Relaxed structures: Mg4NiPtS8

A uniaxial stress strained Mg4NiPtS8 along [100]. Positive strain is tensile. Indices refer to the conventional cell of the ordered crystal (C2/m). The atoms and the rest of the lattice relaxed, so that the only stress is the imposed one.

Mg4NiPtS8 (C2/m), -1.6% uniaxial strain along [100], relaxed in r2SCAN (VASP):
{"group": "C2/m", "cell": {"a": 12.475, "b": 7.174, "c": 7.304, "beta": 124.37}, "sites": [["Mg", "4e", 0.25, 0.25, 0], ["Mg", "4i", 0.143, 0, 0.4011], ["Ni", "2b", 0, 0.5, 0], ["Pt", "2d", 0, 0.5, 0.5], ["S", "4i", 0.2227, 0.5, 0.2072], ["S", "4i", 0.2313, 0.5, 0.7462], ["S", "8j", 0.0016, 0.2843, 0.7549]]}

Mg4NiPtS8 (C2/m), -1.6% uniaxial strain along [100], relaxed in PBEsol (VASP):
{"group": "C2/m", "cell": {"a": 12.476, "b": 7.062, "c": 7.294, "beta": 124.1}, "sites": [["Mg", "4e", 0.25, 0.25, 0], ["Mg", "4i", 0.1431, 0, 0.4039], ["Ni", "2b", 0, 0.5, 0], ["Pt", "2d", 0, 0.5, 0.5], ["S", "4i", 0.2186, 0.5, 0.2048], ["S", "4i", 0.2285, 0.5, 0.7406], ["S", "8j", 0.0028, 0.2844, 0.7562]]}

Mg4NiPtS8 (C2/m), -0.8% uniaxial strain along [100], relaxed in r2SCAN (VASP):
{"group": "C2/m", "cell": {"a": 12.576, "b": 7.142, "c": 7.3, "beta": 124.42}, "sites": [["Mg", "4e", 0.25, 0.25, 0], ["Mg", "4i", 0.1437, 0, 0.4009], ["Ni", "2b", 0, 0.5, 0], ["Pt", "2d", 0, 0.5, 0.5], ["S", "4i", 0.2211, 0.5, 0.2067], ["S", "4i", 0.2298, 0.5, 0.7439], ["S", "8j", 0.0024, 0.283, 0.7558]]}

Mg4NiPtS8 (C2/m), -0.8% uniaxial strain along [100], relaxed in PBEsol (VASP):
{"group": "C2/m", "cell": {"a": 12.578, "b": 7.028, "c": 7.29, "beta": 124.15}, "sites": [["Mg", "4e", 0.25, 0.25, 0], ["Mg", "4i", 0.1439, 0, 0.4038], ["Ni", "2b", 0, 0.5, 0], ["Pt", "2d", 0, 0.5, 0.5], ["S", "4i", 0.217, 0.5, 0.2043], ["S", "4i", 0.227, 0.5, 0.7382], ["S", "8j", 0.0037, 0.2831, 0.7571]]}

Mg4NiPtS8 (C2/m), +0.8% uniaxial strain along [100], relaxed in r2SCAN (VASP):
{"group": "C2/m", "cell": {"a": 12.779, "b": 7.083, "c": 7.294, "beta": 124.58}, "sites": [["Mg", "4e", 0.25, 0.25, 0], ["Mg", "4i", 0.1453, 0.5, 0.4001], ["Ni", "2a", 0, 0, 0], ["Pt", "2c", 0, 0, 0.5], ["S", "4i", 0.2183, 0, 0.206], ["S", "4i", 0.2269, 0, 0.7401], ["S", "8j", 0.0036, 0.2194, 0.7572]]}

Mg4NiPtS8 (C2/m), +0.8% uniaxial strain along [100], relaxed in PBEsol (VASP):
{"group": "C2/m", "cell": {"a": 12.781, "b": 6.964, "c": 7.284, "beta": 124.34}, "sites": [["Mg", "4e", 0.25, 0.25, 0], ["Mg", "4i", 0.1454, 0, 0.4031], ["Ni", "2b", 0, 0.5, 0], ["Pt", "2d", 0, 0.5, 0.5], ["S", "4i", 0.2141, 0.5, 0.2035], ["S", "4i", 0.2242, 0.5, 0.734], ["S", "8j", 0.0051, 0.2806, 0.7586]]}

Mg4NiPtS8 (C2/m), +1.6% uniaxial strain along [100], relaxed in r2SCAN (VASP):
{"group": "C2/m", "cell": {"a": 12.837, "b": 7.056, "c": 7.292, "beta": 124.41}, "sites": [["Mg", "4e", 0.25, 0.25, 0], ["Mg", "4i", 0.146, 0, 0.3923], ["Ni", "2d", 0, 0.5, 0.5], ["Pt", "2b", 0, 0.5, 0], ["S", "4i", 0.217, 0.5, 0.7284], ["S", "4i", 0.2256, 0.5, 0.213], ["S", "8j", 0.0042, 0.2795, 0.7505]]}

Mg4NiPtS8 (C2/m), +1.6% uniaxial strain along [100], relaxed in PBEsol (VASP):
{"group": "C2/m", "cell": {"a": 12.875, "b": 6.935, "c": 7.282, "beta": 124.41}, "sites": [["Mg", "4e", 0.25, 0.25, 0], ["Mg", "4i", 0.1461, 0, 0.3897], ["Ni", "2d", 0, 0.5, 0.5], ["Pt", "2b", 0, 0.5, 0], ["S", "4i", 0.2128, 0.5, 0.7225], ["S", "4i", 0.2229, 0.5, 0.2136], ["S", "8j", 0.0056, 0.2794, 0.752]]}

Mg4NiPtS8 (C2/m), +1.6% uniaxial strain along [100], other dimensions held, relaxed in r2SCAN (VASP):
{"group": "C2/m", "cell": {"a": 12.838, "b": 7.111, "c": 7.334, "beta": 124.63}, "sites": [["Mg", "4e", 0.25, 0.25, 0], ["Mg", "4i", 0.1463, 0, 0.3927], ["Ni", "2d", 0, 0.5, 0.5], ["Pt", "2b", 0, 0.5, 0], ["S", "4i", 0.218, 0.5, 0.7306], ["S", "4i", 0.2266, 0.5, 0.2127], ["S", "8j", 0.0033, 0.2814, 0.75]]}

Mg4NiPtS8 (C2/m), +1.6% uniaxial strain along [100], other dimensions held, relaxed in PBEsol (VASP):
{"group": "C2/m", "cell": {"a": 12.88, "b": 6.995, "c": 7.323, "beta": 124.64}, "sites": [["Mg", "4e", 0.25, 0.25, 0], ["Mg", "4i", 0.1465, 0, 0.3903], ["Ni", "2d", 0, 0.5, 0.5], ["Pt", "2b", 0, 0.5, 0], ["S", "4i", 0.2138, 0.5, 0.7247], ["S", "4i", 0.2238, 0.5, 0.213], ["S", "8j", 0.0047, 0.2815, 0.7513]]}
